Relaxed crystal structures

ThCu2As2 (Pnma), relaxed in r2SCAN:
{"group": "Pnma", "cell": {"a": 9.282, "b": 4.001, "c": 10.114}, "sites": [["Th", "4c", 0.2473, 0.25, 0.1887], ["Cu", "4c", 0.4368, 0.25, 0.452], ["Cu", "4c", 0.4418, 0.25, 0.9091], ["As", "4c", 0.0256, 0.25, 0.8148], ["As", "4c", 0.1792, 0.25, 0.4772]]}
